Relaxed structures from a DFT study of interstitial H near the interface of HfO2/SiO2 on Si(001)

They can include metastable forms and reference structures, such as a clean host or a free molecule. Learned potentials proposed many of the starting structures, and made any amorphous part.

A periodic cell (H5Hf33O130Si122, charge +1), relaxed in r2SCAN:
290
Lattice="10.8885 0 0 0 10.8885 0 1.0762 -0.3654 37.9438" pbc="T T T"
O 2.863 2.725 0.137
O 8.326 8.108 0.194
Si 4.041 3.85 0.273
Si 9.469 9.264 0.251
Si 1.597 1.73 0.401
Si 2.011 7.042 0.359
Si 4.111 9.382 0.403
Si 7.207 6.966 0.482
Si 7.52 1.794 0.55
Si 9.191 3.575 0.589
Si 0.251 8.141 1.528
Si 2.832 0.046 1.597
Si 5.683 2.775 1.639
Si 8.492 0.016 1.7
Si 3.037 5.457 1.707
Si 5.64 8.19 1.73
Si 0.108 2.76 1.841
Si 8.315 5.378 1.784
Si 4.279 1.371 2.961
Si 9.793 6.787 2.983
Si 1.538 9.524 2.985
Si 7.043 9.568 3.033
Si 6.935 4.096 3.147
Si 1.57 4.151 3.058
Si 4.351 6.798 3.115
Si 9.791 1.289 3.181
Si 5.637 0.02 4.37
Si 2.937 2.73 4.364
Si 8.357 2.699 4.429
Si 0.222 5.482 4.428
Si 2.92 8.182 4.374
Si 8.412 8.159 4.355
Si 5.654 5.46 4.522
Si 0.264 10.829 4.48
Si 1.615 1.362 5.778
Si 6.989 1.355 5.771
Si 4.259 4.073 5.79
Si 9.742 4.083 5.764
Si 1.577 6.837 5.771
Si 7.068 6.829 5.794
Si 4.294 9.534 5.752
Si 9.743 9.49 5.784
Si 8.368 -0.013 7.104
Si 0.222 2.718 7.123
Si 5.645 2.722 7.127
Si 2.918 5.463 7.125
Si 5.67 8.182 7.129
Si 2.96 0.007 7.151
Si 8.402 5.44 7.154
Si 0.214 8.15 7.152
Si 4.322 1.372 8.514
Si 9.723 1.35 8.468
Si 1.572 4.103 8.485
Si 7.006 4.073 8.49
Si 4.304 6.798 8.486
Si 9.756 6.797 8.528
Si 1.581 9.513 8.493
Si 7.034 9.539 8.499
Si 11.067 -0.033 9.818
Si 8.352 2.695 9.845
Si 2.967 2.776 9.833
Si 5.698 0.02 9.864
Si 5.655 5.433 9.858
Si 11.11 5.431 9.88
Si 2.959 8.163 9.857
Si 8.375 8.164 9.868
Si 1.571 1.367 11.065
Si 9.686 4.077 11.187
Si 1.605 6.792 11.226
Si 6.999 6.803 11.217
Si 4.36 9.528 11.194
Si 7.025 1.357 11.288
Si 4.328 4.092 11.278
Si 9.717 9.523 11.253
Si 2.979 0.085 12.404
Si 11.078 2.656 12.418
Si 8.341 5.444 12.576
Si 2.98 5.485 12.632
Si 11.11 8.146 12.565
Si 5.691 8.173 12.621
Si 8.33 -0.058 12.675
Si 5.684 2.728 12.68
Si 1.54 4 13.742
Si 1.691 9.561 13.73
Si 9.756 1.345 13.894
Si 9.749 6.785 13.93
Si 4.286 1.3 13.952
Si 7.023 4.125 14.058
Si 4.29 6.906 14.054
Si 7.014 9.473 14.148
Si 0.561 0.2 15.037
Si 2.617 2.464 15.112
Si 10.953 5.161 15.089
Si 8.729 2.966 15.219
Si 3.319 8.767 15.209
Si 5.12 10.396 15.255
Si 5.892 5.79 15.352
Si 8.27 7.846 15.441
O 1.582 1.289 15.681
O 9.859 4.067 15.705
O 7.114 6.775 15.857
H 0.857 5.805 16.161
O 3.028 3.299 16.438
O 8.19 2.165 16.539
H 10.238 9.702 16.618
O 11.107 10.171 16.575
H 5.384 -0.078 16.662
O 5.101 5.448 16.732
O 2.499 8.666 16.683
O 9.05 8.224 16.897
Si 1.368 9.31 17.62
O 6.449 3.562 17.843
Si 7.829 2.73 18.022
Si 2.57 3.414 17.988
O 10.004 5.935 17.954
O 1.04 4.001 18.08
Si 5.304 4.672 18.13
Si 9.789 7.511 18.209
O 11.248 8.248 18.265
O 9.19 3.501 18.502
O 2.669 1.947 18.632
O 3.807 4.26 18.634
Si 10.47 4.517 18.652
O 1.98 10.327 18.668
O 7.398 1.533 18.989
O 5.963 5.577 19.293
Si 2.063 0.806 19.579
O 8.986 7.776 19.602
O 11.43 1.268 19.899
O 6.633 10.092 19.989
O 10.696 4.802 20.209
Si 7.498 0.564 20.271
O 9.102 0.282 20.411
Si 6.387 5.21 20.82
O 2.917 0.575 20.908
Si 10.352 1.049 21.068
O 7.826 4.544 21.083
Si 9.191 8.024 21.216
Hf 5.98 8.83 21.346
O 5.276 4.181 21.437
O 6.389 6.692 21.5
O 10.389 8.967 21.527
O 7.066 1.221 21.668
O 3.238 5.77 21.661
Hf 9.711 4.489 21.843
O 4.125 8.245 21.833
O 10.016 2.446 21.887
O 7.865 8.614 22.047
O 9.308 6.61 22.055
O 1.536 7.708 22.149
O 2.857 3.148 22.175
Si 3.882 4.383 22.2
O 10.98 0.288 22.351
Si 3.004 7.202 22.362
O 5.353 10.315 22.595
Hf 3.155 1.048 22.834
O 11.291 4.834 23.142
Hf 0.676 9.244 23.121
Hf 7.584 6.67 23.334
O 2.561 9.964 23.297
Hf 6.569 0.869 23.565
O 4.904 1.993 23.609
O 1.572 1.824 23.727
O 6.469 5.044 23.808
O 3.83 4.629 23.852
O 8.858 4.89 23.936
Hf 10.42 1.551 23.981
O 8.399 2.005 24.006
O 3.347 7.238 24.036
O 5.873 7.655 24.012
Hf 4.42 9.22 24.147
Hf 1.839 3.843 24.179
Hf 10.426 6.046 24.744
O 11.455 7.841 24.656
O 10.627 10.612 24.742
O 8.731 7.473 24.786
O 6.209 10.166 24.904
O 3.705 0.358 25.047
Hf 7.495 3.632 25.009
Hf 5.037 5.952 24.977
O 10.993 3.097 25.26
O 1.379 5.497 25.466
O 6.581 1.691 25.562
Hf 4.543 2.225 25.749
O 2.711 3.022 25.895
O 5.583 4.037 25.912
Hf 2.15 7.333 26.013
O 3.711 8.791 26.039
O 6.695 6.29 26.311
O 3.757 6.044 26.5
O 8.592 9.784 26.526
O 9.785 6.008 26.611
Hf 6.805 -0.236 26.776
O 1.446 0.79 26.846
Hf 8.292 7.604 26.789
Hf 10.51 10.432 26.798
O 7.991 3.775 26.898
O 1.272 9.132 26.868
Hf 3.005 10.489 26.915
O 9.915 1.469 27.026
Hf 0.93 2.729 27.165
O 4.688 0.886 27.351
O 6.492 8.818 27.56
Hf 6.503 4.929 27.885
O 9.965 7.959 28.022
O 1.941 6.916 28.068
O 7.263 1.143 28.198
O 10.382 3.928 28.202
O 2.239 3.8 28.316
Hf 8.869 2.509 28.379
O 4.905 3.659 28.419
Hf 3.369 5.483 28.489
O 8.013 6.19 28.542
Hf 9.945 5.866 28.758
O 5.218 6.389 28.843
O 2.76 9.737 28.867
O 10.612 10.347 28.875
Hf 0.826 8.524 28.98
Hf 5.595 1.89 29.21
O 0.918 1.88 29.341
O 7.293 3.488 29.4
Hf 5.761 8.33 29.393
O 5.406 10.489 29.654
O 3.724 1.517 29.893
O 11.064 6.946 30.111
Hf 2.35 2.978 30.201
O 9.273 1.896 30.27
O 2.908 5.118 30.375
O 7.374 8.205 30.372
Hf 3.604 10.372 30.521
Hf 10.893 0.502 30.587
O 9.53 4.682 30.737
O 4.395 8.477 30.885
O 0.911 9.373 30.885
O 5.844 2.517 31.234
Hf 7.922 3.258 31.395
O 1.937 0.871 31.6
O 1.047 3.702 31.647
Si 7.703 8.412 31.941
Si 10.57 4.517 31.956
O 3.494 3.388 32.07
O 7.065 4.939 32.074
Hf 11.157 7.879 32.142
O 9.166 7.853 32.204
O 9.873 0.104 32.273
O 2.389 7.221 32.255
O 7.454 9.962 32.304
Si 4.824 2.607 32.511
Hf 2.509 5.195 32.458
O 7.799 1.717 32.623
O 11.229 5.826 32.622
O 3.2 9.846 32.692
O 6.492 7.6 32.76
Si 8.398 0.256 32.916
O 4.253 1.122 32.876
O 4.715 5.952 32.942
Si 2.738 0.484 32.988
Hf 4.048 7.962 32.959
O 9.751 3.602 33.058
Si 6.366 5.947 33.093
O 5.435 3.32 33.844
O 11.191 8.726 33.932
O 1.917 0.784 34.31
O 2.427 5.203 34.418
O 8.253 0.071 34.539
O 7.176 5.841 34.506
Si 9.973 3.444 34.719
O 3.405 7.622 34.815
O 11.498 2.888 35.063
O 9.249 7.471 35.242
O 3.479 2.543 35.327
O 8.779 2.516 35.251
O 9.63 4.918 35.276
Si 1.947 1.962 35.435
Si 5.106 2.799 35.371
Si 2.432 6.456 35.437
Si 10.746 8.14 35.36
O 6.19 1.572 35.52
Si 8.477 6.062 35.467
Si 7.804 1.246 35.551
O 11.814 6.984 35.733
O 5.435 3.806 36.615
O 10.8 9.225 36.602
O 1.855 1.272 36.902
O 2.864 5.884 36.9
O 7.859 5.991 36.97
O 8.154 0.782 37.052
H 5.839 9.589 37.138
H 10.757 3.637 37.208
O 4.106 7.88 37.875

A periodic cell (H5Hf33O130Si122, charge -1), relaxed in r2SCAN:
290
Lattice="10.8885 0 0 0 10.8885 0 1.0762 -0.3654 37.9438" pbc="T T T"
O 2.842 2.729 0.109
O 8.304 8.11 0.161
Si 9.449 9.265 0.25
Si 4.022 3.852 0.276
Si 1.582 1.732 0.406
Si 1.988 7.045 0.366
Si 4.084 9.384 0.4
Si 7.188 6.97 0.48
Si 7.498 1.795 0.559
Si 9.166 3.576 0.59
Si 0.226 8.144 1.531
Si 2.812 0.049 1.6
Si 5.659 2.776 1.641
Si 8.469 0.015 1.701
Si 3.015 5.461 1.708
Si 5.616 8.192 1.722
Si 0.088 2.765 1.837
Si 8.293 5.384 1.782
Si 4.253 1.376 2.966
Si 9.766 6.793 2.988
Si 1.513 9.53 2.988
Si 7.013 9.569 3.03
Si 6.912 4.103 3.146
Si 1.544 4.157 3.059
Si 4.328 6.804 3.116
Si 9.769 1.294 3.179
Si 5.61 0.022 4.372
Si 2.91 2.737 4.367
Si 8.333 2.704 4.429
Si 0.197 5.489 4.431
Si 2.895 8.188 4.376
Si 8.38 8.164 4.357
Si 5.629 5.466 4.524
Si 0.238 10.836 4.483
Si 1.587 1.371 5.782
Si 6.961 1.36 5.769
Si 4.233 4.08 5.792
Si 9.714 4.09 5.767
Si 1.547 6.847 5.774
Si 7.038 6.835 5.801
Si 4.265 9.541 5.758
Si 9.707 9.499 5.781
Si 8.337 -0.005 7.106
Si 5.617 2.725 7.127
Si 11.082 2.727 7.127
Si 2.892 5.473 7.125
Si 5.642 8.191 7.136
Si 11.063 8.161 7.15
Si 2.928 0.016 7.157
Si 8.373 5.445 7.161
Si 4.298 1.376 8.519
Si 9.691 1.361 8.471
Si 1.544 4.118 8.486
Si 6.975 4.075 8.494
Si 4.271 6.808 8.49
Si 9.718 6.813 8.534
Si 1.532 9.529 8.489
Si 7.005 9.55 8.507
Si 11.022 -0.02 9.83
Si 2.94 2.786 9.83
Si 2.921 8.191 9.842
Si 5.66 0.016 9.877
Si 8.322 2.699 9.855
Si 5.639 5.451 9.857
Si 11.08 5.45 9.878
Si 8.332 8.169 9.885
Si 1.54 1.385 11.064
Si 9.66 4.096 11.186
Si 1.571 6.825 11.216
Si 6.915 6.856 11.24
Si 4.338 9.496 11.199
Si 7.007 1.342 11.299
Si 4.302 4.112 11.267
Si 9.667 9.538 11.275
Si 2.95 0.075 12.372
Si 11.061 2.686 12.425
Si 8.307 5.489 12.545
Si 2.969 5.536 12.609
Si 11.09 8.182 12.573
Si 8.321 -0.029 12.727
Si 5.66 2.731 12.656
Si 5.747 8.312 12.684
Si 1.527 4.066 13.706
Si 1.655 9.615 13.743
Si 4.259 1.292 13.91
Si 9.797 1.365 13.907
Si 9.69 6.84 13.917
Si 7.008 4.14 14.011
Si 4.285 6.96 13.988
Si 7.269 9.897 14.668
Si 2.618 2.518 15.048
Si 10.925 5.222 15.05
Si 0.549 0.203 15.161
Si 8.737 3.011 15.172
Si 3.275 8.761 15.201
Si 5.852 5.802 15.28
Si 5.035 10.419 15.305
Si 8.24 7.89 15.493
H 7.954 -0.051 15.647
O 1.567 1.4 15.631
O 9.841 4.13 15.691
O 7.045 6.809 15.757
H 0.824 5.86 16.133
O 3.082 3.325 16.392
O 8.177 2.275 16.522
O 11.196 10.256 16.569
H 5.027 0.065 16.707
O 5.142 5.403 16.705
O 2.475 8.635 16.676
O 8.931 8.048 16.995
Si 1.287 9.363 17.522
Si 2.624 3.383 17.935
Si 7.884 2.744 18.027
O 6.501 3.582 17.991
O 10.081 5.906 18.036
O 1.098 3.965 18.084
Si 5.325 4.681 18.119
Si 9.82 7.493 18.218
O 11.241 8.263 18.262
O 2.72 1.907 18.572
O 9.259 3.465 18.553
O 3.841 4.229 18.63
Si 10.543 4.482 18.66
O 1.979 10.266 18.686
O 7.49 1.498 18.961
O 5.923 5.631 19.302
Si 2.091 0.767 19.503
O 9.031 7.724 19.659
O 0.593 1.298 19.885
O 6.698 10.073 19.985
Si 7.562 0.551 20.246
O 10.773 4.729 20.241
O 9.156 0.256 20.455
Si 6.387 5.205 20.794
O 2.949 0.586 20.865
Si 10.421 1.041 21.047
O 7.837 4.557 21.072
Si 9.209 7.989 21.244
Hf 6.015 8.799 21.297
O 5.294 4.164 21.434
O 6.383 6.664 21.529
O 7.096 1.215 21.641
O 10.359 8.967 21.627
O 3.258 5.765 21.666
Hf 9.726 4.468 21.814
O 10.044 2.418 21.904
O 4.163 8.237 21.903
O 9.342 6.582 22.108
O 7.859 8.563 22.065
O 2.854 3.15 22.162
Si 3.896 4.37 22.184
O 1.56 7.708 22.152
O 11.091 0.295 22.328
Si 3.022 7.191 22.373
O 5.417 10.271 22.569
Hf 3.149 1.041 22.767
Hf 0.708 9.246 23.13
O 11.293 4.814 23.15
Hf 7.583 6.63 23.335
O 2.604 9.964 23.289
Hf 6.589 0.852 23.521
O 4.907 1.952 23.571
O 1.605 1.823 23.741
O 3.848 4.599 23.847
O 6.472 5.001 23.826
Hf 10.446 1.55 23.944
O 8.418 1.984 24.008
O 8.861 4.864 23.962
O 3.349 7.206 24.05
O 5.885 7.609 24.059
Hf 4.453 9.193 24.118
Hf 1.853 3.835 24.171
Hf 10.432 6.04 24.725
O 11.468 7.836 24.663
O 10.64 10.611 24.727
O 8.73 7.456 24.791
O 6.23 10.15 24.886
Hf 7.51 3.606 25.014
Hf 5.042 5.92 24.987
O 3.726 0.338 25.066
O 11.004 3.072 25.258
O 6.583 1.673 25.539
O 1.38 5.485 25.465
Hf 4.543 2.197 25.709
O 2.722 3.017 25.901
O 5.591 4.01 25.94
Hf 2.16 7.321 26.008
O 3.719 8.775 26.026
O 6.701 6.273 26.329
O 3.76 6.023 26.509
O 8.609 9.772 26.52
O 9.793 5.999 26.605
Hf 6.827 -0.238 26.747
O 1.461 0.778 26.847
Hf 8.301 7.587 26.781
Hf 10.528 10.425 26.783
O 7.998 3.759 26.909
O 1.285 9.124 26.867
Hf 3.028 10.476 26.901
O 9.927 1.455 27.035
Hf 0.942 2.717 27.152
O 4.693 0.901 27.353
O 6.492 8.828 27.554
Hf 6.511 4.917 27.893
O 9.975 7.947 28.018
O 1.948 6.908 28.069
O 7.267 1.136 28.188
O 10.392 3.915 28.199
O 2.239 3.795 28.317
Hf 8.879 2.497 28.377
O 4.902 3.681 28.466
Hf 3.382 5.473 28.493
O 8.026 6.172 28.549
Hf 9.958 5.856 28.745
O 5.224 6.397 28.847
O 2.775 9.723 28.866
O 10.621 10.336 28.868
Hf 0.835 8.514 28.974
Hf 5.595 1.882 29.201
O 0.922 1.869 29.344
O 7.298 3.468 29.402
Hf 5.758 8.338 29.383
O 5.408 10.496 29.664
O 3.723 1.512 29.891
O 11.07 6.937 30.108
Hf 2.351 2.974 30.197
O 9.278 1.882 30.271
O 2.898 5.117 30.378
O 7.374 8.208 30.36
Hf 3.603 10.37 30.521
Hf 10.896 0.491 30.581
O 9.534 4.667 30.733
O 4.401 8.478 30.886
O 0.916 9.363 30.881
O 5.844 2.504 31.234
Hf 7.924 3.246 31.393
O 1.938 0.858 31.598
O 1.048 3.688 31.65
Si 7.704 8.402 31.93
Si 10.569 4.505 31.953
O 3.495 3.382 32.064
O 7.062 4.93 32.063
Hf 11.158 7.869 32.136
O 9.165 7.838 32.186
O 9.874 0.092 32.27
O 2.387 7.214 32.251
O 7.458 9.949 32.305
Si 4.824 2.599 32.509
Hf 2.507 5.185 32.458
O 7.8 1.703 32.616
O 11.228 5.816 32.617
O 6.494 7.589 32.747
O 3.198 9.838 32.696
Si 8.401 0.245 32.916
O 4.25 1.113 32.871
O 4.715 5.945 32.934
Si 2.735 0.476 32.989
Hf 4.046 7.953 32.956
O 9.745 3.594 33.053
Si 6.365 5.936 33.084
O 5.431 3.315 33.841
O 11.177 8.725 33.92
O 1.908 0.778 34.305
O 2.429 5.201 34.415
O 8.249 0.066 34.538
O 7.172 5.832 34.495
Si 9.966 3.439 34.719
O 3.402 7.616 34.807
O 11.492 2.883 35.049
O 8.767 2.511 35.237
O 9.239 7.466 35.221
O 3.47 2.538 35.307
O 9.623 4.915 35.265
Si 1.939 1.956 35.435
Si 5.097 2.796 35.371
Si 2.426 6.454 35.439
Si 10.735 8.141 35.354
O 6.181 1.565 35.506
Si 8.469 6.06 35.465
Si 7.795 1.241 35.553
O 11.804 6.979 35.706
O 5.424 3.804 36.608
O 10.79 9.222 36.591
O 1.844 1.267 36.894
O 2.846 5.886 36.899
O 8.143 0.783 37.048
O 7.846 5.992 36.959
H 5.804 9.589 37.129
H 10.718 3.626 37.197
O 4.077 7.885 37.86

A periodic cell (H5Hf33O130Si122, charge -1), relaxed in r2SCAN:
290
Lattice="10.8885 0 0 0 10.8885 0 1.0762 -0.3654 37.9438" pbc="T T T"
O 2.871 2.752 0.129
O 8.337 8.132 0.179
Si 9.481 9.289 0.245
Si 4.052 3.876 0.271
Si 1.611 1.754 0.415
Si 2.025 7.072 0.364
Si 4.123 9.41 0.409
Si 7.219 6.992 0.487
Si 7.531 1.82 0.558
Si 9.204 3.604 0.593
Si 0.265 8.175 1.531
Si 2.85 0.076 1.609
Si 5.697 2.809 1.642
Si 8.511 0.045 1.702
Si 3.054 5.49 1.708
Si 5.657 8.222 1.734
Si 0.124 2.795 1.847
Si 8.332 5.411 1.789
Si 4.296 1.407 2.97
Si 9.809 6.824 2.991
Si 1.552 9.557 2.996
Si 7.06 9.602 3.038
Si 1.587 4.188 3.063
Si 4.367 6.831 3.122
Si 9.808 1.323 3.186
Si 6.951 4.131 3.153
Si 5.659 0.059 4.379
Si 8.376 2.736 4.437
Si 2.956 2.772 4.372
Si 0.244 5.523 4.436
Si 2.94 8.219 4.384
Si 8.431 8.199 4.366
Si 0.282 -0.018 4.491
Si 5.673 5.498 4.531
Si 1.635 1.408 5.787
Si 7.009 1.395 5.783
Si 4.278 4.115 5.802
Si 9.762 4.124 5.773
Si 1.597 6.877 5.785
Si 7.086 6.87 5.804
Si 9.76 9.533 5.797
Si 4.315 9.576 5.762
Si 8.389 0.033 7.122
Si 0.245 2.766 7.136
Si 5.666 2.765 7.14
Si 2.941 5.506 7.143
Si 5.693 8.228 7.141
Si 2.983 0.056 7.158
Si 8.426 5.487 7.163
Si 0.238 8.198 7.164
Si 4.344 1.417 8.53
Si 9.75 1.398 8.483
Si 7.03 4.121 8.499
Si 1.592 4.152 8.505
Si 9.777 6.848 8.539
Si 4.325 6.851 8.501
Si 1.604 9.569 8.501
Si 7.055 9.583 8.519
Si 11.095 0.019 9.839
Si 5.713 0.06 9.885
Si 2.987 2.819 9.852
Si 8.381 2.75 9.856
Si 5.688 5.491 9.867
Si 11.134 5.493 9.896
Si 2.984 8.228 9.868
Si 8.41 8.219 9.889
Si 1.602 1.409 11.097
Si 9.715 4.135 11.201
Si 1.613 6.882 11.236
Si 7.031 6.86 11.236
Si 4.372 9.58 11.234
Si 7.06 1.397 11.288
Si 4.35 4.156 11.277
Si 9.757 9.572 11.285
Si 11.095 2.708 12.429
Si 2.964 0.098 12.466
Si 8.39 5.519 12.598
Si 3.009 5.585 12.609
Si 5.725 8.222 12.648
Si 11.159 8.231 12.634
Si 8.373 0.002 12.694
Si 5.712 2.774 12.652
Si 1.566 4.109 13.689
Si 4.321 1.362 13.931
Si 9.821 1.375 13.916
Si 1.689 9.637 13.881
Si 7.046 4.166 14.023
Si 9.781 6.864 13.986
Si 4.293 6.979 14.074
Si 7.061 9.523 14.164
Si 2.666 2.595 15.039
Si 10.979 5.209 15.098
Si 0.549 0.272 15.24
Si 8.752 3.003 15.174
Si 5.174 10.471 15.237
Si 5.873 5.789 15.317
Si 3.381 8.842 15.313
O 1.575 1.506 15.546
Si 8.27 7.879 15.509
O 9.877 4.102 15.679
O 7.073 6.799 15.772
H 0.886 5.783 16.198
H 0.71 8.324 16.153
O 3.06 3.408 16.391
O 8.178 2.222 16.491
H 5.48 0.039 16.623
O 5.146 5.386 16.722
O 11.164 10.51 16.692
O 2.798 8.819 16.84
O 8.875 8.123 17.018
Si 1.188 9.22 17.349
Si 2.575 3.371 17.937
O 6.46 3.508 17.935
Si 7.869 2.711 18
O 10.024 5.939 18.003
O 1.062 3.993 18.09
Si 5.303 4.62 18.125
Si 9.775 7.534 18.253
O 11.149 8.33 18.434
O 2.634 1.864 18.478
O 9.214 3.492 18.5
O 3.821 4.176 18.644
Si 10.494 4.517 18.64
O 1.869 10.19 18.625
O 7.51 1.462 18.938
O 5.927 5.557 19.297
Si 2 0.681 19.386
O 8.925 7.691 19.679
O 11.424 1.296 19.835
O 6.673 10.055 19.974
Si 7.538 0.529 20.239
O 10.7 4.751 20.224
O 9.118 0.223 20.495
O 2.88 0.58 20.772
Si 6.359 5.16 20.805
Si 10.406 1.021 21.021
O 7.802 4.505 21.09
Si 9.148 7.964 21.256
Hf 5.976 8.767 21.269
O 5.253 4.128 21.433
O 6.344 6.625 21.525
O 7.037 1.222 21.608
O 3.228 5.751 21.657
O 10.288 8.944 21.666
Hf 9.692 4.447 21.814
O 10.027 2.397 21.889
O 4.133 8.215 21.907
O 2.798 3.145 22.124
O 9.292 6.556 22.118
O 1.526 7.694 22.145
O 7.797 8.533 22.08
Si 3.852 4.35 22.17
O 11.108 0.283 22.296
Si 2.986 7.173 22.369
O 5.402 10.234 22.547
Hf 3.078 1.028 22.656
O 11.258 4.799 23.146
Hf 0.683 9.232 23.118
Hf 7.536 6.61 23.344
O 2.587 9.964 23.263
Hf 6.545 0.833 23.486
O 4.836 1.895 23.533
O 1.584 1.81 23.727
O 3.81 4.564 23.835
O 6.432 4.971 23.827
Hf 10.424 1.533 23.917
O 8.389 1.96 23.991
O 8.826 4.844 23.969
O 3.308 7.181 24.046
O 5.841 7.578 24.071
Hf 4.418 9.184 24.111
Hf 1.816 3.814 24.163
Hf 10.397 6.029 24.714
O 11.438 7.825 24.659
O 10.62 10.601 24.714
O 8.695 7.44 24.79
O 6.208 10.129 24.866
Hf 7.476 3.579 25.008
Hf 5 5.89 24.986
O 3.708 0.286 25.098
O 10.974 3.041 25.249
O 6.537 1.655 25.503
O 1.34 5.465 25.461
Hf 4.493 2.162 25.669
O 2.685 3.002 25.898
O 5.552 3.98 25.945
Hf 2.126 7.3 26.003
O 3.687 8.742 26.026
O 6.669 6.254 26.328
O 3.722 5.995 26.51
O 8.589 9.76 26.51
O 9.764 5.987 26.601
Hf 6.809 -0.25 26.721
Hf 8.272 7.571 26.775
Hf 10.509 10.414 26.771
O 1.441 0.761 26.858
O 7.965 3.738 26.905
O 1.258 9.108 26.869
Hf 3.009 10.452 26.906
O 9.908 1.44 27.039
Hf 0.919 2.702 27.144
O 4.661 0.914 27.357
O 6.47 8.825 27.548
Hf 6.481 4.903 27.89
O 9.946 7.931 28.018
O 1.909 6.888 28.068
O 7.237 1.128 28.167
O 10.365 3.901 28.195
O 2.212 3.783 28.321
Hf 8.852 2.483 28.369
O 4.872 3.69 28.497
Hf 3.357 5.463 28.496
O 8.001 6.153 28.549
Hf 9.936 5.845 28.736
O 5.197 6.4 28.844
O 2.756 9.693 28.876
O 10.598 10.323 28.865
Hf 11.697 8.501 28.97
Hf 5.566 1.872 29.184
O 0.902 1.858 29.357
O 7.275 3.454 29.4
Hf 5.745 8.334 29.379
O 5.383 10.485 29.659
O 3.702 1.499 29.902
O 11.041 6.928 30.112
Hf 2.335 2.965 30.198
O 9.248 1.862 30.268
O 2.869 5.113 30.385
O 7.361 8.212 30.363
Hf 3.58 10.357 30.522
Hf 10.874 0.479 30.576
O 9.52 4.646 30.742
O 4.395 8.471 30.896
O 0.899 9.353 30.881
O 5.833 2.486 31.235
Hf 7.904 3.232 31.384
O 1.921 0.846 31.611
O 1.039 3.675 31.662
Si 7.693 8.403 31.932
Si 10.559 4.492 31.959
O 3.489 3.379 32.069
O 7.058 4.919 32.077
Hf 11.147 7.857 32.129
O 9.154 7.84 32.196
O 9.864 0.089 32.279
O 2.379 7.204 32.256
O 7.446 9.948 32.321
Si 4.815 2.59 32.508
Hf 2.495 5.176 32.461
O 7.793 1.705 32.633
O 11.218 5.805 32.618
O 3.19 9.83 32.704
O 6.489 7.584 32.752
Si 8.394 0.245 32.925
O 4.237 1.111 32.889
O 4.713 5.938 32.949
Hf 4.042 7.946 32.95
Si 2.724 0.468 32.996
O 9.748 3.587 33.072
Si 6.364 5.932 33.092
O 5.43 3.306 33.84
O 11.185 8.715 33.919
O 1.912 0.776 34.324
O 2.423 5.204 34.426
O 7.178 5.836 34.506
O 8.25 0.069 34.551
Si 9.972 3.442 34.73
O 3.402 7.625 34.813
O 11.497 2.884 35.072
O 9.248 7.472 35.236
O 3.477 2.543 35.327
O 8.775 2.517 35.261
O 9.629 4.918 35.282
Si 1.947 1.959 35.445
Si 5.105 2.8 35.372
Si 2.432 6.462 35.441
Si 10.746 8.144 35.354
O 6.188 1.571 35.528
Si 8.477 6.065 35.471
Si 7.802 1.246 35.563
O 11.812 6.987 35.732
O 5.439 3.818 36.604
O 10.805 9.238 36.587
O 1.864 1.278 36.914
O 2.87 5.908 36.907
O 7.863 6.009 36.975
O 8.155 0.792 37.063
H 5.846 9.618 37.141
H 10.766 3.665 37.209
O 4.12 7.909 37.868
